Relaxed structures from a DFT study of interstitial Cu in GeSi3 (P-4m2)

They can include metastable forms and reference structures, such as a clean host or a free molecule. Learned potentials proposed many of the starting structures, and made any amorphous part.

A periodic cell (CuGe12Si36, charge +1), relaxed in r2SCAN:
49
Lattice="-3.8855 -7.7711 -5.4926 3.8855 -7.7711 5.4926 -7.7711 3.8855 5.4926" pbc="T T T"
Si -1.941 -9.714 -2.735
Si -5.876 -5.833 -2.71
Si -1.947 -5.826 -2.733
Si -1.957 -11.664 -1.415
Si -5.825 -7.785 -1.397
Si -1.943 -7.776 -1.405
Si -5.812 -3.874 -1.41
Si -1.939 -3.876 -1.406
Ge -3.89 -11.649 0.002
Ge -0.025 -11.635 0.004
Ge -7.764 -7.772 0.01
Ge -3.882 -7.772 0.003
Ge -0.002 -7.761 0.001
Ge -7.746 -3.898 0.006
Ge -3.879 -3.889 0.005
Ge -0.002 -3.881 0.006
Ge -0.017 -0.009 0.004
Si -0.054 -13.591 1.437
Si -3.878 -9.712 1.397
Si 0.008 -9.697 1.403
Si -7.782 -5.837 1.409
Si -3.877 -5.834 1.396
Si -0.008 -5.824 1.399
Si -7.722 -1.944 1.443
Si -3.87 -1.947 1.396
Si 0.01 -1.947 1.41
Si -5.83 -9.714 2.73
Si -1.938 -9.716 2.737
Si -5.824 -5.798 2.726
Si 1.933 -5.825 2.741
Si -1.936 -1.944 2.748
Si 1.938 -9.707 2.756
Si -1.944 -5.828 2.75
Si -5.78 -1.946 2.782
Si -5.821 -11.696 4.047
Si -1.929 -7.78 4.069
Si 1.933 -7.758 4.076
Si -5.833 -7.738 4.054
Si -5.823 -3.891 4.103
Si -1.94 -3.887 4.083
Si -5.823 -0.004 4.104
Cu -5.819 -9.727 5.496
Ge -3.862 -7.763 5.493
Ge -0.002 -7.776 5.499
Ge -3.875 -3.882 5.496
Si -3.903 -5.822 6.895
Si -0.006 -5.826 6.879
Si -3.9 -1.944 6.895
Si -1.948 -5.869 8.215

A periodic cell (CuGe12Si36, charge -1), relaxed in r2SCAN:
49
Lattice="-3.8855 -7.7711 -5.4926 3.8855 -7.7711 5.4926 -7.7711 3.8855 5.4926" pbc="T T T"
Si -5.793 -5.848 -2.751
Cu -3.928 -7.77 -2.733
Si -1.913 -3.9 -1.464
Si -1.908 -11.641 -1.432
Si -5.875 -7.781 -1.37
Si -1.914 -7.759 -1.403
Si -5.8 -3.897 -1.423
Ge -3.848 -11.654 -0.013
Ge -3.883 -7.768 0.04
Ge -7.759 -3.886 -0.03
Ge -3.837 -3.889 -0.02
Ge -7.794 -7.777 0.07
Si 0.015 -13.584 1.34
Si 0.018 -1.96 1.343
Si -3.858 -9.718 1.406
Si 0.021 -9.717 1.378
Si -7.77 -5.803 1.403
Si -3.866 -5.812 1.408
Si 0.022 -5.826 1.382
Si -3.859 -1.96 1.394
Si -7.749 -1.946 1.377
Si -5.801 -9.708 2.719
Si -1.909 -9.717 2.741
Si -9.711 -5.814 2.737
Si -5.808 -5.816 2.724
Si -1.911 -5.83 2.739
Si -9.694 -1.938 2.709
Si -5.804 -1.947 2.731
Si -1.91 -1.945 2.739
Si 1.946 -5.825 2.752
Si -5.809 -11.659 4.023
Si -5.765 -7.762 4.027
Si 1.939 -7.784 4.047
Si -1.894 -7.776 4.065
Si -5.822 -3.884 4.077
Si -1.918 -3.886 4.062
Si -5.778 -0.006 4.054
Ge -7.706 -7.737 5.439
Ge -7.733 -0.034 5.434
Ge -3.843 -7.777 5.468
Ge 0.033 -7.785 5.499
Ge -7.744 -3.882 5.512
Ge -3.865 -3.889 5.482
Si -3.862 -5.836 6.874
Si 0.04 -5.837 6.873
Si -3.887 -1.975 6.915
Si -5.805 -5.847 8.208
Si -1.905 -5.841 8.208
Ge -3.864 -3.886 10.912

A periodic cell (CuGe12Si36, atomic moments summing to 0.3 μB), relaxed in r2SCAN:
49
Lattice="-3.8855 -7.7711 -5.4926 3.8855 -7.7711 5.4926 -7.7711 3.8855 5.4926" pbc="T T T"
Si -5.799 -5.84 -2.754
Cu -3.923 -7.771 -2.736
Si -1.923 -11.65 -1.43
Si -5.878 -7.777 -1.365
Si -1.895 -7.766 -1.394
Si -5.796 -3.891 -1.422
Si -1.928 -3.894 -1.449
Ge -3.854 -11.66 -0.009
Ge -3.876 -7.772 0.029
Ge -7.749 -3.887 -0.028
Ge -3.85 -3.883 -0.015
Si 0.019 -13.57 1.333
Si 0.021 -1.973 1.335
Si -3.858 -9.726 1.399
Si 0.022 -9.717 1.388
Si -7.757 -5.806 1.397
Si -3.861 -5.812 1.397
Si 0.021 -5.829 1.39
Si -7.745 -1.952 1.376
Si -3.857 -1.947 1.386
Si -5.801 -9.711 2.725
Si -1.914 -9.716 2.739
Si -9.702 -5.821 2.732
Si -5.804 -5.823 2.727
Si -1.916 -5.83 2.739
Si -9.691 -1.942 2.714
Si -5.802 -1.947 2.728
Si -1.915 -1.945 2.738
Si -5.794 -11.66 4.037
Si -5.777 -7.768 4.046
Si -1.91 -7.775 4.07
Si 1.945 -7.781 4.053
Si -5.805 -3.885 4.068
Si -1.912 -3.888 4.07
Si -5.796 -0.003 4.052
Ge -7.728 -7.729 5.437
Ge -7.747 -0.042 5.436
Ge -3.852 -7.777 5.478
Ge 0.027 -7.78 5.486
Ge -7.72 -3.885 5.509
Ge -3.86 -3.887 5.476
Ge -3.923 -0.005 5.548
Si -3.86 -5.832 6.87
Si 0.034 -5.84 6.872
Si -3.875 -1.969 6.902
Si -5.801 -5.839 8.212
Si -1.911 -5.835 8.209
Si -5.816 -1.943 8.235
Ge -3.859 -3.885 10.918

A periodic cell (CuGe12Si36, charge +1), relaxed in r2SCAN:
49
Lattice="-3.8855 -7.7711 -5.4926 3.8855 -7.7711 5.4926 -7.7711 3.8855 5.4926" pbc="T T T"
Si -5.825 -5.824 -2.758
Cu -3.871 -7.76 -2.715
Si -1.948 -11.657 -1.423
Si -5.882 -7.764 -1.372
Si -1.868 -7.772 -1.369
Si -5.807 -3.881 -1.422
Si -1.954 -3.89 -1.429
Ge -3.874 -7.768 0.021
Ge -7.754 -3.89 -0.025
Ge -3.877 -3.875 -0.005
Si 0.003 -13.568 1.333
Si 0.009 -1.985 1.34
Si -3.877 -9.737 1.396
Si 0.013 -9.726 1.408
Si -7.759 -5.812 1.391
Si -3.875 -5.809 1.391
Si 0.01 -5.828 1.405
Si -7.757 -1.958 1.375
Si -3.879 -1.933 1.383
Si -5.819 -9.715 2.734
Si -1.935 -9.71 2.738
Si -9.701 -5.825 2.737
Si -5.817 -5.83 2.734
Si -1.936 -5.826 2.739
Si -9.7 -1.951 2.726
Si -5.822 -1.948 2.732
Si -1.938 -1.94 2.736
Si -5.802 -11.66 4.06
Si -5.802 -7.774 4.064
Si -1.938 -7.769 4.072
Si 1.93 -7.777 4.064
Si -5.798 -3.888 4.064
Si -1.919 -3.884 4.075
Si -5.823 0.001 4.053
Ge -7.758 -7.73 5.443
Ge -7.769 -0.044 5.446
Ge -3.875 -7.778 5.485
Ge 0.001 -7.774 5.476
Ge -7.696 -3.892 5.524
Ge -3.863 -3.889 5.476
Ge 0.013 -3.896 5.489
Ge -3.938 -0.004 5.53
Si -3.873 -5.833 6.87
Si 0.007 -5.842 6.874
Si -3.877 -1.964 6.89
Si -5.808 -5.832 8.223
Si -1.934 -5.826 8.217
Si -5.817 -1.943 8.232
Ge -3.878 -3.889 10.932

A periodic cell (CuGe12Si36, charge +1), relaxed in r2SCAN:
49
Lattice="-3.8855 -7.7711 -5.4926 3.8855 -7.7711 5.4926 -7.7711 3.8855 5.4926" pbc="T T T"
Si -1.955 -5.872 -2.755
Si -5.821 -5.854 -2.748
Si -1.937 -11.694 -1.422
Si -5.787 -7.796 -1.422
Si -1.923 -7.816 -1.418
Si -5.827 -3.903 -1.422
Si -2.017 -3.948 -1.379
Ge -3.856 -7.799 -0.008
Ge -7.758 -3.865 0
Ge -3.936 -3.897 0.048
Ge 0.015 -3.933 0.034
Ge -7.67 -7.739 0.055
Si -0.004 -13.632 1.379
Si 0.003 -9.772 1.367
Si -3.866 -9.739 1.388
Si -3.864 -5.868 1.397
Si 0.015 -5.897 1.391
Si -7.746 -5.79 1.42
Si 0.018 -1.961 1.386
Si -7.76 -1.909 1.408
Si -3.857 -1.944 1.402
Si -5.798 -9.74 2.741
Si -1.925 -9.742 2.729
Si -9.702 -5.866 2.738
Si -5.798 -5.852 2.745
Si -1.923 -5.858 2.736
Si -1.914 -1.967 2.738
Si -5.8 -1.96 2.755
Cu -7.754 0.395 3.005
Si -5.815 -11.678 4.082
Si -5.821 -7.8 4.07
Si -1.911 -7.802 4.062
Si 1.964 -7.808 4.066
Si -5.813 -3.915 4.074
Si -1.899 -3.912 4.062
Si -5.713 -0.045 4.139
Ge -3.852 -3.798 5.439
Ge -7.763 -7.819 5.466
Ge 0.023 -7.8 5.47
Ge -3.865 -7.748 5.452
Ge -7.752 -3.938 5.478
Ge 0.02 -3.909 5.492
Ge -7.76 3.855 5.478
Si -3.868 -5.754 6.79
Si 0.025 -5.866 6.865
Si -3.862 -1.925 6.912
Si -5.835 -5.852 8.209
Si -1.904 -5.846 8.224
Si -5.817 -1.974 8.23

A periodic cell (CuGe12Si36, atomic moments summing to 0.3 μB), relaxed in r2SCAN:
49
Lattice="-3.8855 -7.7711 -5.4926 3.8855 -7.7711 5.4926 -7.7711 3.8855 5.4926" pbc="T T T"
Si -1.945 -9.711 -2.737
Si -5.862 -5.835 -2.715
Si -1.95 -5.828 -2.734
Si -1.955 -11.659 -1.416
Si -5.832 -7.785 -1.393
Si -1.943 -7.766 -1.404
Si -5.817 -3.874 -1.419
Si -1.937 -3.881 -1.409
Ge -0.02 -11.634 0.004
Ge -7.767 -7.769 0.022
Ge -3.883 -7.769 0.005
Ge -7.749 -3.901 0.007
Ge -3.878 -3.884 -0.005
Ge -0.01 -0.026 -0.001
Si -0.043 -13.599 1.42
Si -3.9 -9.713 1.398
Si 0.003 -9.696 1.406
Si -7.771 -5.831 1.416
Si -3.874 -5.822 1.386
Si -0.002 -5.829 1.396
Si 0 -1.957 1.407
Si -7.735 -1.946 1.433
Si -3.882 -1.944 1.401
Si -1.951 -9.711 2.737
Si -5.811 -5.78 2.733
Si -1.943 -5.828 2.746
Si 1.939 -5.824 2.745
Si -5.835 -9.71 2.757
Si 1.947 -9.71 2.753
Si -5.796 -1.939 2.785
Si -1.945 -1.946 2.757
Si -5.818 -11.695 4.049
Si -1.934 -7.773 4.07
Si 1.936 -7.767 4.074
Si -5.832 -7.734 4.058
Si -5.82 -3.881 4.094
Si -1.945 -3.889 4.087
Si -5.815 -0.002 4.098
Cu -5.822 -9.726 5.496
Ge -3.867 -7.755 5.494
Ge 0 -7.777 5.492
Ge -7.769 -3.876 5.493
Ge -3.88 -3.89 5.502
Ge -0.005 -3.884 5.499
Ge -7.766 -0.002 5.497
Si -3.891 -5.827 6.89
Si 0 -5.835 6.88
Si -3.89 -1.944 6.898
Si -1.94 -5.879 8.22

A periodic cell (CuGe12Si36, charge -1), relaxed in r2SCAN:
49
Lattice="-3.8855 -7.7711 -5.4926 3.8855 -7.7711 5.4926 -7.7711 3.8855 5.4926" pbc="T T T"
Si -5.831 -5.82 -2.774
Si -1.918 -11.65 -1.473
Si -1.884 -7.749 -1.475
Si -5.891 -3.859 -1.467
Si -5.801 -7.755 -1.448
Si -1.964 -3.872 -1.419
Ge -3.844 -11.641 -0.056
Ge -3.832 -7.702 -0.076
Ge -7.735 -7.759 -0.017
Ge -7.8 -3.873 0.029
Ge -3.928 -3.866 -0.031
Ge -0.05 0 0.065
Si -3.856 -9.64 1.323
Si 0 -13.57 1.397
Si 0.027 -9.703 1.365
Si -7.75 -5.82 1.399
Si -3.878 -5.8 1.359
Si 0.019 -5.824 1.372
Si -0.007 -1.966 1.417
Si -7.756 -1.921 1.404
Si -3.877 -1.943 1.364
Cu -4.104 -11.622 2.616
Si -5.798 -9.718 2.74
Si -1.921 -9.674 2.686
Si -9.691 -5.814 2.715
Si -5.801 -5.822 2.734
Si -1.928 -5.821 2.701
Si -9.697 -1.916 2.718
Si -5.8 -1.932 2.732
Si -1.95 -1.941 2.739
Si -1.923 -7.761 4.015
Si 1.977 -7.766 4.041
Si -5.9 -11.659 4.135
Si -5.797 -7.769 4.069
Si -5.78 -3.878 4.055
Si -1.932 -3.886 4.054
Si -5.81 0.006 4.063
Ge 0.022 -7.807 5.417
Ge -7.756 -7.764 5.458
Ge -3.835 -7.768 5.47
Ge -7.731 -3.878 5.457
Ge -3.85 -3.889 5.49
Ge -7.77 0.009 5.472
Si 0.022 -5.864 6.827
Si -3.859 -5.836 6.88
Si -3.844 -1.943 6.867
Si -5.804 -5.824 8.215
Si -1.916 -5.826 8.228
Si -5.794 -1.943 8.198

A periodic cell (CuGe24Si72, charge -1), relaxed in r2SCAN:
97
Lattice="7.7711 0 -10.9852 3.8855 11.6566 -5.4926 7.7711 3.8855 10.9852" pbc="T T T"
Cu 11.599 11.661 -13.704
Si 9.71 7.774 -12.392
Si 13.62 11.661 -12.365
Si 9.646 11.66 -12.342
Ge 11.652 7.771 -10.985
Ge 11.642 11.65 -10.935
Si 7.766 1.989 -9.609
Si 7.768 5.84 -9.579
Si 11.651 5.832 -9.575
Si 7.763 9.698 -9.554
Si 15.536 13.613 -9.563
Si 11.648 9.702 -9.548
Si 9.713 1.948 -8.245
Si 9.706 5.823 -8.244
Si 9.704 9.706 -8.224
Si 13.597 9.706 -8.227
Si 5.825 3.894 -6.899
Si 9.705 3.89 -6.902
Si 5.831 7.769 -6.911
Si 9.701 7.768 -6.899
Si 13.594 7.771 -6.892
Si 5.84 11.664 -6.92
Si 9.707 11.663 -6.899
Si 13.591 11.661 -6.899
Ge 7.767 3.886 -5.496
Ge 11.645 3.884 -5.492
Ge 7.763 7.768 -5.493
Ge 11.645 7.77 -5.495
Ge 7.766 11.656 -5.494
Ge 11.648 11.658 -5.496
Ge 15.535 11.66 -5.495
Si 3.878 1.964 -4.063
Si 7.765 1.964 -4.065
Si 3.883 5.825 -4.079
Si 7.761 5.833 -4.081
Si 11.645 5.836 -4.083
Si 3.885 9.683 -4.116
Si 7.764 9.716 -4.082
Si 11.645 9.724 -4.087
Si 15.538 9.723 -4.084
Si 11.647 13.604 -4.08
Si 15.539 13.606 -4.079
Si 13.587 5.831 -2.754
Si 13.588 9.72 -2.756
Si 5.822 1.945 -2.738
Si 9.709 1.946 -2.738
Si 5.823 5.826 -2.742
Si 9.704 5.829 -2.746
Si 5.829 9.702 -2.743
Si 9.703 9.714 -2.748
Si 9.706 13.594 -2.74
Si 13.593 13.6 -2.747
Si 17.478 13.591 -2.741
Si 1.947 3.9 -1.422
Si 5.821 3.893 -1.401
Si 9.704 3.894 -1.402
Si 13.579 3.897 -1.418
Si 5.826 7.772 -1.4
Si 9.705 7.778 -1.408
Si 13.577 7.785 -1.425
Si 9.713 11.658 -1.405
Si 13.594 11.662 -1.406
Ge 15.533 7.809 -0.05
Ge 3.877 3.886 -0.003
Ge 7.763 3.887 0.005
Ge 11.647 3.887 0.002
Ge 7.767 7.765 0.003
Ge 11.649 7.769 -0.004
Ge 7.791 11.649 0.036
Ge 11.654 11.654 0
Ge 15.538 11.656 -0.005
Si 3.881 1.951 1.409
Si 7.768 5.831 1.419
Si 11.654 5.836 1.413
Si 7.769 9.702 1.428
Si 11.653 9.714 1.41
Si 11.65 13.603 1.41
Si 5.823 5.826 2.75
Si 9.713 9.7 2.749
Si 13.602 9.707 2.737
Si 9.708 13.602 2.746
Si 13.591 13.59 2.747
Si 9.712 5.825 2.751
Si 13.591 5.831 2.752
Si 5.818 3.888 4.093
Si 9.693 3.891 4.084
Si 9.712 7.77 4.093
Si 9.698 11.657 4.073
Ge 7.759 3.887 5.495
Ge 11.599 3.88 5.545
Ge 7.766 7.771 5.494
Ge 11.654 7.763 5.492
Ge 11.651 11.618 5.457
Si 7.764 5.835 6.907
Si 9.708 5.834 8.238
Si 9.715 9.718 8.231
Ge 7.771 3.888 10.939

A periodic cell (CuGe24Si72, atomic moments summing to 0.3 μB), relaxed in r2SCAN:
97
Lattice="7.7711 0 -10.9852 3.8855 11.6566 -5.4926 7.7711 3.8855 10.9852" pbc="T T T"
Cu 11.6 11.656 -13.702
Si 9.718 7.773 -12.392
Si 13.631 11.657 -12.359
Si 9.644 11.659 -12.334
Ge 11.654 7.763 -10.984
Ge 11.646 11.654 -10.937
Si 7.771 1.989 -9.615
Si 7.772 5.844 -9.58
Si 11.655 5.828 -9.573
Si 7.765 9.696 -9.562
Si 11.656 9.697 -9.561
Si 15.534 13.616 -9.571
Si 9.716 1.95 -8.238
Si 9.709 5.829 -8.24
Si 9.71 9.709 -8.233
Si 13.597 9.712 -8.227
Si 5.829 3.889 -6.899
Si 9.7 3.895 -6.893
Si 5.834 7.767 -6.909
Si 9.703 7.774 -6.895
Si 13.594 7.771 -6.892
Si 5.838 11.659 -6.912
Si 9.712 11.659 -6.899
Si 13.593 11.661 -6.891
Ge 7.763 3.895 -5.491
Ge 11.649 3.885 -5.499
Ge 7.764 7.77 -5.492
Ge 11.648 7.775 -5.497
Ge 7.771 11.658 -5.5
Ge 11.649 11.66 -5.495
Ge 15.537 11.653 -5.492
Si 3.88 1.967 -4.069
Si 7.765 1.969 -4.073
Si 3.882 5.818 -4.078
Si 7.768 5.837 -4.08
Si 11.647 5.835 -4.094
Si 3.884 9.674 -4.125
Si 7.774 9.722 -4.091
Si 11.646 9.723 -4.09
Si 15.533 9.715 -4.086
Si 11.652 13.604 -4.086
Si 15.531 13.607 -4.092
Si 13.589 5.827 -2.76
Si 5.832 9.704 -2.75
Si 13.587 9.715 -2.753
Si 17.479 9.715 -2.752
Si 5.824 1.945 -2.74
Si 9.708 1.941 -2.741
Si 5.826 5.825 -2.746
Si 9.713 5.826 -2.747
Si 9.709 9.71 -2.745
Si 9.71 13.598 -2.745
Si 13.594 13.598 -2.744
Si 17.471 13.597 -2.748
Si 1.949 3.892 -1.415
Si 5.818 3.891 -1.4
Si 9.704 3.889 -1.403
Si 13.579 3.89 -1.421
Si 5.821 7.769 -1.402
Si 9.707 7.77 -1.404
Si 13.579 7.775 -1.423
Si 9.714 11.658 -1.409
Si 13.59 11.657 -1.405
Ge 3.878 3.884 0.002
Ge 7.762 3.885 -0.001
Ge 11.649 3.887 -0.007
Ge 7.765 7.768 -0.004
Ge 11.651 7.774 -0.004
Ge 15.533 7.814 -0.045
Ge 7.802 11.65 0.038
Ge 11.652 11.657 0
Ge 15.54 11.658 -0.014
Si 3.883 1.943 1.405
Si 7.769 5.831 1.406
Si 11.647 5.832 1.399
Si 7.766 9.7 1.422
Si 11.653 9.718 1.406
Si 11.652 13.606 1.404
Si 5.829 5.828 2.748
Si 9.71 5.829 2.747
Si 13.587 5.825 2.745
Si 9.714 9.707 2.747
Si 13.6 9.707 2.736
Si 9.71 13.598 2.739
Si 13.591 13.592 2.744
Si 5.821 3.888 4.088
Si 9.695 3.89 4.084
Si 9.709 7.772 4.09
Si 9.697 11.659 4.077
Ge 7.76 3.888 5.49
Ge 11.593 3.884 5.545
Ge 7.766 7.768 5.491
Ge 11.654 7.767 5.483
Ge 11.653 11.606 5.455
Si 7.766 5.832 6.9
Si 9.706 5.83 8.238
Ge 7.766 3.885 10.942

A periodic cell (CuGe24Si72, charge +1), relaxed in r2SCAN:
97
Lattice="7.7711 0 -10.9852 3.8855 11.6566 -5.4926 7.7711 3.8855 10.9852" pbc="T T T"
Si 9.715 7.779 -12.387
Si 13.599 11.649 -12.384
Si 9.71 11.653 -12.379
Ge 11.657 7.773 -10.986
Ge 11.655 11.656 -10.983
Si 7.721 1.947 -9.551
Si 7.772 5.843 -9.569
Si 11.656 5.84 -9.571
Si 7.779 9.71 -9.59
Si 11.663 9.712 -9.582
Si 15.537 13.6 -9.588
Si 9.712 1.945 -8.224
Si 9.715 5.835 -8.236
Si 9.717 9.711 -8.245
Si 13.603 9.715 -8.238
Si 5.826 3.892 -6.886
Si 9.713 3.898 -6.895
Si 5.83 7.764 -6.892
Si 9.712 7.777 -6.895
Si 13.599 7.775 -6.893
Si 5.828 11.612 -6.928
Si 9.728 11.659 -6.911
Si 13.598 11.659 -6.902
Ge 7.771 3.885 -5.491
Ge 11.656 3.888 -5.493
Ge 7.772 7.769 -5.491
Ge 11.655 7.774 -5.495
Ge 7.797 11.634 -5.492
Ge 11.66 11.659 -5.494
Ge 15.54 11.664 -5.5
Ge 19.401 15.521 -5.492
Si 3.895 1.944 -4.096
Si 7.773 1.942 -4.093
Si 3.892 5.832 -4.096
Si 7.775 5.827 -4.088
Si 11.653 5.832 -4.095
Si 3.886 9.701 -4.078
Si 7.767 9.7 -4.076
Si 11.652 9.715 -4.094
Si 15.531 9.722 -4.1
Si 11.675 13.6 -4.094
Si 15.547 13.6 -4.093
Si 5.831 1.945 -2.751
Si 9.713 1.944 -2.75
Si 5.83 5.836 -2.751
Si 13.594 5.829 -2.751
Si 13.595 9.72 -2.751
Si 17.482 9.75 -2.776
Si 9.716 5.828 -2.747
Si 5.827 9.713 -2.741
Si 9.716 9.711 -2.745
Si 9.76 13.601 -2.717
Si 13.611 13.602 -2.744
Si 17.481 13.605 -2.744
Si 1.94 3.929 -1.43
Si 5.846 3.887 -1.419
Si 9.714 3.885 -1.41
Si 13.583 3.887 -1.417
Si 5.827 7.77 -1.401
Si 9.709 7.768 -1.405
Si 13.58 7.772 -1.417
Si 9.715 11.647 -1.398
Si 13.599 11.657 -1.406
Cu 1.949 1.933 0.005
Ge 3.912 3.908 -0.002
Ge 7.776 3.887 0
Ge 11.651 3.885 -0.001
Ge 7.769 7.773 0
Ge 11.649 7.769 0
Ge 15.512 7.797 0
Ge 11.66 11.645 -0.001
Ge 7.772 11.655 0.002
Ge 15.541 11.655 -0.007
Si 3.934 1.945 1.437
Si 7.765 5.83 1.399
Si 11.638 5.826 1.399
Si 7.773 9.712 1.404
Si 11.656 9.707 1.404
Si 11.644 13.59 1.393
Si 9.702 5.831 2.748
Si 9.715 9.716 2.747
Si 13.594 9.711 2.749
Si 9.708 13.597 2.741
Si 13.597 13.561 2.715
Si 5.831 5.834 2.751
Si 13.554 5.83 2.774
Si 5.832 3.897 4.098
Si 9.712 3.888 4.087
Si 9.709 7.773 4.087
Si 9.712 11.659 4.087
Ge 7.778 3.884 5.498
Ge 11.649 3.884 5.494
Ge 7.772 7.775 5.494
Ge 11.648 7.775 5.492
Ge 11.655 11.659 5.487
Si 7.761 5.83 6.893
Si 9.715 5.829 8.223

A periodic cell (CuGe12Si36, charge +1), relaxed in r2SCAN:
49
Lattice="-3.8855 -7.7711 -5.4926 3.8855 -7.7711 5.4926 -7.7711 3.8855 5.4926" pbc="T T T"
Si -5.828 -5.861 -2.796
Si -1.932 -11.685 -1.458
Si -5.849 -7.796 -1.462
Si -1.922 -7.788 -1.474
Si -1.933 -3.907 -1.459
Si -5.801 -3.932 -1.411
Ge -3.882 -7.692 -0.114
Ge -7.779 -3.922 0
Ge -3.847 -3.878 -0.02
Si 0.001 -9.75 1.341
Si -3.886 -9.611 1.27
Si 0.002 -13.611 1.352
Si -7.775 -5.884 1.367
Si 0 -5.855 1.351
Si -3.887 -5.823 1.365
Si -7.771 -1.95 1.352
Si -0.001 -1.978 1.355
Si -3.89 -1.942 1.367
Cu -3.915 -11.463 2.646
Si -5.835 -9.732 2.693
Si -1.944 -9.736 2.691
Si -9.722 -5.855 2.703
Si -5.832 -5.857 2.704
Si -1.938 -5.856 2.697
Si -9.71 -1.96 2.693
Si -5.835 -1.975 2.705
Si -1.94 -1.964 2.699
Si -5.822 -7.799 4.041
Si -1.963 -7.796 4.036
Si 1.93 -7.794 4.027
Si -5.838 -3.919 4.041
Si -1.968 -3.913 4.032
Si -5.875 -11.707 4.081
Si -5.832 -0.042 4.05
Ge -7.767 -7.799 5.438
Ge -3.889 -7.791 5.45
Ge -0.01 -7.801 5.426
Ge -3.897 -3.915 5.443
Ge -0.009 -3.866 5.419
Ge 3.831 -7.791 5.479
Ge -7.776 -3.91 5.454
Ge -7.773 -0.028 5.451
Ge -3.889 -0.038 5.452
Si -0.01 -5.853 6.825
Si -3.897 -5.85 6.838
Si -3.891 -1.982 6.839
Si -5.836 -5.855 8.192
Si -1.962 -5.875 8.199
Si -5.83 -1.968 8.19

A periodic cell (CuGe12Si36, charge -1), relaxed in r2SCAN:
49
Lattice="-3.8855 -7.7711 -5.4926 3.8855 -7.7711 5.4926 -7.7711 3.8855 5.4926" pbc="T T T"
Si -5.854 -5.82 -2.814
Si -5.842 -7.766 -1.484
Si -1.949 -7.776 -1.499
Si -5.866 -3.884 -1.463
Si -1.972 -11.598 -1.442
Si -2.01 -3.95 -1.445
Ge -3.887 -7.769 -0.071
Ge -7.812 -3.881 -0.06
Ge -3.938 -3.899 -0.03
Si -0.03 -13.59 1.337
Si -3.921 -9.706 1.342
Si -7.806 -5.826 1.327
Si -3.918 -5.834 1.35
Si -0.019 -5.825 1.331
Si -7.804 -1.947 1.333
Si -3.916 -1.948 1.339
Si -0.01 -1.934 1.307
Si -0.036 -9.734 1.36
Si -1.942 -1.906 2.639
Si 1.902 -9.764 2.734
Si -5.865 -9.705 2.673
Si -1.98 -9.711 2.699
Si -9.742 -5.816 2.682
Si -5.857 -5.837 2.67
Si -1.954 -5.845 2.666
Si 1.901 -5.785 2.726
Si -9.742 -1.959 2.685
Si -5.854 -1.945 2.676
Si -1.867 -3.87 3.911
Si -5.856 -11.643 4
Si -5.872 -7.773 4.012
Si -1.959 -7.764 4.032
Si 1.919 -7.772 4.017
Si -5.812 -3.89 3.992
Si -5.865 0.01 4.005
Ge -3.782 -3.874 5.323
Ge -3.92 -7.765 5.427
Ge -7.77 -3.892 5.431
Ge -0.024 -3.867 5.44
Ge -7.807 -0.003 5.422
Ge -3.911 -0.002 5.425
Ge -7.794 -7.764 5.45
Ge -0.009 -7.765 5.45
Si -3.933 -5.804 6.817
Si -0.038 -5.813 6.829
Si -3.93 -1.949 6.823
Cu -5.635 -3.905 6.891
Si -1.986 -5.809 8.17
Ge -3.897 -3.876 10.913

A periodic cell (CuGe12Si36, charge -1), relaxed in r2SCAN:
49
Lattice="-3.8855 -7.7711 -5.4926 3.8855 -7.7711 5.4926 -7.7711 3.8855 5.4926" pbc="T T T"
Si -1.949 -9.705 -2.739
Si -5.847 -5.835 -2.718
Si -1.954 -5.83 -2.73
Si -1.951 -11.653 -1.424
Si -5.839 -7.785 -1.389
Si -1.943 -7.758 -1.4
Si -5.823 -3.873 -1.428
Si -1.932 -3.887 -1.406
Ge -3.887 -11.658 0.007
Ge -0.017 -11.629 0.006
Ge -7.768 -7.763 0.036
Ge -3.885 -7.766 0.008
Ge -7.751 -3.906 0.01
Ge -3.877 -3.882 -0.014
Ge -0.006 -0.046 -0.006
Si -0.028 -13.605 1.404
Si -3.922 -9.715 1.396
Si -0.005 -9.694 1.412
Si -7.761 -5.825 1.427
Si -3.867 -5.815 1.379
Si 0.001 -5.833 1.394
Si -0.014 -1.963 1.407
Si -7.756 -1.946 1.421
Si -3.897 -1.939 1.398
Si -1.966 -9.705 2.737
Si -5.797 -5.772 2.742
Si -1.939 -5.826 2.746
Si 1.942 -5.823 2.749
Si -5.84 -9.711 2.782
Si -5.813 -1.934 2.783
Si -1.96 -1.945 2.766
Si -5.815 -11.706 4.047
Si -1.937 -7.767 4.069
Si 1.941 -7.777 4.068
Si -5.828 -7.732 4.067
Si -5.822 -3.874 4.086
Si -1.951 -3.888 4.093
Si -5.806 -0.003 4.094
Cu -5.827 -9.734 5.471
Ge 0.005 -7.773 5.482
Ge -3.866 -7.742 5.498
Ge -7.768 -3.877 5.495
Ge -3.888 -3.895 5.508
Ge -7.756 -0.005 5.5
Si -3.88 -5.829 6.89
Si 0.013 -5.842 6.878
Si -3.883 -1.941 6.901
Si -1.926 -5.894 8.217
Si -5.82 -5.83 8.244
